Relaxed surfaces of MgBe2Se3 (Cmc21)

Miller indices refer to the conventional cell with roughly a = 11.5 Å, b = 6.7 Å, c = 6.2 Å. A slab's termination, or an adsorbate's site, needn't be the most stable one. Unless it was free, the lattice is the bulk crystal's, which may come from another functional.

A (100) slab (8 Be, 4 Mg and 12 Se atoms), relaxed in r2SCAN+rVV10:
24
Lattice="6.1997 0 0 0 6.6396 0 0 0 24.3348" pbc="T T F"
Se 0.886 2.299 7.078
Se 3.985 4.34 7.078
Be 2.89 2.637 7.745
Be 5.99 4.002 7.745
Mg 0.105 1.172 9.211
Mg 3.204 5.467 9.211
Se 3.723 1.344 9.306
Se 0.623 5.296 9.306
Be 3.131 2.253 11.294
Be 0.031 4.386 11.294
Se 0.88 2.314 11.4
Se 3.98 4.326 11.4
Se 3.98 1.006 12.935
Se 0.88 5.633 12.935
Be 0.031 1.066 13.041
Be 3.131 5.573 13.041
Se 0.623 1.976 15.028
Se 3.723 4.664 15.028
Mg 3.204 2.148 15.124
Mg 0.105 4.492 15.124
Be 5.99 0.683 16.589
Be 2.89 5.957 16.589
Se 3.985 1.02 17.257
Se 0.886 5.619 17.257

A (110) slab (8 Be, 4 Mg and 12 Se atoms), relaxed in r2SCAN+rVV10 with the first 8 atoms held:
24
Lattice="6.1997 0 0 0 6.6409 0 0 0 24.3134" pbc="T T F"
Mg 0.042 0.58 11.243
Be 3.094 2.834 11.203
Se 0.848 3.008 11.185
Se 3.685 0.672 11.403
Se 3.948 4.004 12.91
Be 6.194 3.901 13.052
Be 3.094 6.059 13.175
Se 0.848 5.956 13.316
Se 3.934 0.651 7.079
Se 0.841 2.677 7.49
Be 5.941 0.858 7.781
Be 2.93 2.349 7.867
Se 0.581 5.958 9.068
Be 0.011 3.766 9.231
Mg 3.15 6.081 9.17
Se 3.948 3.646 9.287
Se 0.567 2.659 14.826
Se 3.965 0.312 15.05
Be 0.051 0.47 15.081
Mg 3.133 2.756 15.052
Be 2.848 5.777 16.524
Mg 5.975 4.241 16.674
Se 0.878 6.448 17.023
Se 3.571 3.918 17.281

A (310) slab (16 Be, 8 Mg and 24 Se atoms), relaxed in r2SCAN+rVV10:
48
Lattice="6.1997 0 0 0 11.5009 0 0 0 25.6489" pbc="T T F"
Se 0.454 4.575 7.022
Se 0.83 8.841 7.065
Se 0.848 0.948 7.431
Mg 2.828 4.692 7.644
Be 2.788 8.762 7.789
Be 2.889 0.885 7.905
Se 3.985 10.539 8.149
Be 0.103 2.829 8.346
Mg 0.103 6.751 8.309
Be 0.116 10.537 8.287
Se 3.998 2.639 8.533
Se 3.712 6.924 8.506
Se 0.896 3.084 10.468
Se 0.632 10.343 10.498
Be 3.131 2.935 10.611
Mg 3.195 10.497 10.638
Be 3.123 6.713 10.7
Se 0.881 6.703 10.812
Se 3.999 4.805 11.47
Be 0.052 4.793 11.623
Mg 0.103 1.012 11.739
Be 0.052 8.566 11.73
Se 3.739 1.173 11.86
Se 4.003 8.412 11.857
Se 0.639 4.577 13.789
Se 0.903 8.838 13.792
Mg 3.203 4.737 13.91
Be 3.152 8.684 13.919
Be 3.152 0.956 14.026
Se 0.899 0.945 14.179
Se 3.981 10.548 14.837
Be 0.024 10.537 14.949
Be 0.031 2.815 15.038
Mg 0.095 6.754 15.011
Se 3.996 2.666 15.181
Se 3.732 6.908 15.151
Se 0.899 3.111 17.116
Se 0.612 10.327 17.143
Be 3.203 2.921 17.303
Mg 3.202 10.5 17.34
Be 3.215 6.714 17.362
Se 0.885 6.711 17.499
Be 5.989 4.865 17.744
Be 5.888 8.488 17.859
Mg 5.927 1.058 18.005
Se 3.948 4.801 18.218
Se 3.554 1.174 18.627
Se 3.93 8.41 18.584

A (010) slab (16 Be, 8 Mg and 24 Se atoms), relaxed in r2SCAN+rVV10:
48
Lattice="6.1997 0 0 0 11.5032 0 0 0 25.6072" pbc="T T F"
Se 3.946 2.148 7.057
Se 3.946 9.355 7.057
Se 3.562 5.752 7.35
Mg 5.996 5.752 7.723
Be 5.894 1.928 7.773
Be 5.894 9.576 7.773
Se 0.634 0 8.144
Mg 3.244 0 8.211
Be 3.202 3.793 8.347
Be 3.202 7.71 8.347
Se 0.887 3.598 8.49
Se 0.887 7.905 8.49
Se 3.987 3.628 10.476
Se 3.987 7.875 10.476
Be 0.024 3.775 10.578
Be 0.024 7.728 10.578
Mg 0.093 0 10.698
Se 3.725 0 10.786
Se 0.623 5.752 11.459
Mg 3.185 5.752 11.632
Be 3.155 1.965 11.716
Be 3.155 9.538 11.716
Se 0.906 2.137 11.824
Se 0.906 9.366 11.824
Se 4.006 2.137 13.784
Se 4.006 9.366 13.784
Be 0.055 1.965 13.891
Be 0.055 9.538 13.891
Mg 0.085 5.752 13.975
Se 3.723 5.752 14.148
Se 0.626 0 14.821
Mg 3.193 0 14.909
Be 3.124 3.775 15.029
Be 3.124 7.728 15.029
Se 0.888 3.628 15.132
Se 0.888 7.875 15.132
Se 3.987 3.598 17.117
Se 3.987 7.905 17.117
Be 0.102 3.793 17.26
Be 0.102 7.71 17.26
Mg 0.144 0 17.396
Se 3.733 0 17.463
Be 2.794 1.928 17.834
Be 2.794 9.576 17.834
Mg 2.896 5.752 17.884
Se 0.462 5.752 18.257
Se 0.846 2.148 18.551
Se 0.846 9.355 18.551

A (110) slab (8 Be, 4 Mg and 12 Se atoms), relaxed in r2SCAN+rVV10:
24
Lattice="6.1997 0 0 0 6.6409 0 0 0 23.9268" pbc="T T F"
Se 0.896 6.42 7.062
Se 3.616 3.911 7.228
Mg 6.075 4.212 7.6
Be 2.876 5.883 7.651
Se 3.996 0.672 8.859
Be 0.073 0.556 8.959
Be 3.133 2.76 9.069
Se 0.885 2.621 9.308
Se 0.637 5.951 10.785
Se 3.991 3.629 10.982
Be 0.043 3.785 11.029
Mg 3.206 6.072 10.98
Mg 0.107 0.569 12.947
Be 3.143 2.856 12.898
Se 0.892 3.011 12.944
Se 3.737 0.69 13.142
Se 3.985 4.02 14.618
Be 0.033 3.881 14.858
Be 3.173 6.085 14.968
Se 0.897 5.969 15.067
Be 5.976 0.758 16.275
Mg 2.975 2.429 16.327
Se 0.516 2.73 16.699
Se 3.996 0.221 16.865

A (100) slab (12 Be, 6 Mg and 18 Se atoms), relaxed in r2SCAN+rVV10 with the first 20 atoms held:
36
Lattice="6.1997 0 0 0 6.6396 0 0 0 30.0864" pbc="T T F"
Be 3.094 2.252 11.263
Be 6.194 4.387 11.263
Se 0.848 2.324 11.423
Se 3.948 4.316 11.423
Se 3.948 0.996 12.912
Se 0.848 5.644 12.912
Be 6.194 1.068 13.071
Be 3.094 5.572 13.071
Se 0.585 1.975 15.043
Mg 3.142 2.159 15.043
Mg 0.042 4.481 15.043
Se 3.685 4.665 15.043
Be 6.194 1.068 17.015
Be 3.094 5.572 17.015
Se 3.948 0.996 17.175
Se 0.848 5.644 17.175
Se 0.848 2.324 18.663
Se 3.948 4.316 18.663
Be 3.094 2.252 18.823
Be 6.194 4.387 18.823
Se 0.841 2.293 7.084
Se 3.941 4.347 7.084
Be 2.848 2.639 7.738
Be 5.947 4.001 7.738
Mg 0.074 1.182 9.231
Mg 3.174 5.458 9.231
Se 3.686 1.341 9.292
Se 0.586 5.299 9.292
Se 3.686 1.341 20.794
Se 0.586 5.299 20.794
Mg 0.074 1.182 20.855
Mg 3.174 5.458 20.855
Be 2.848 2.639 22.348
Be 5.947 4.001 22.348
Se 0.841 2.293 23.003
Se 3.941 4.347 23.003
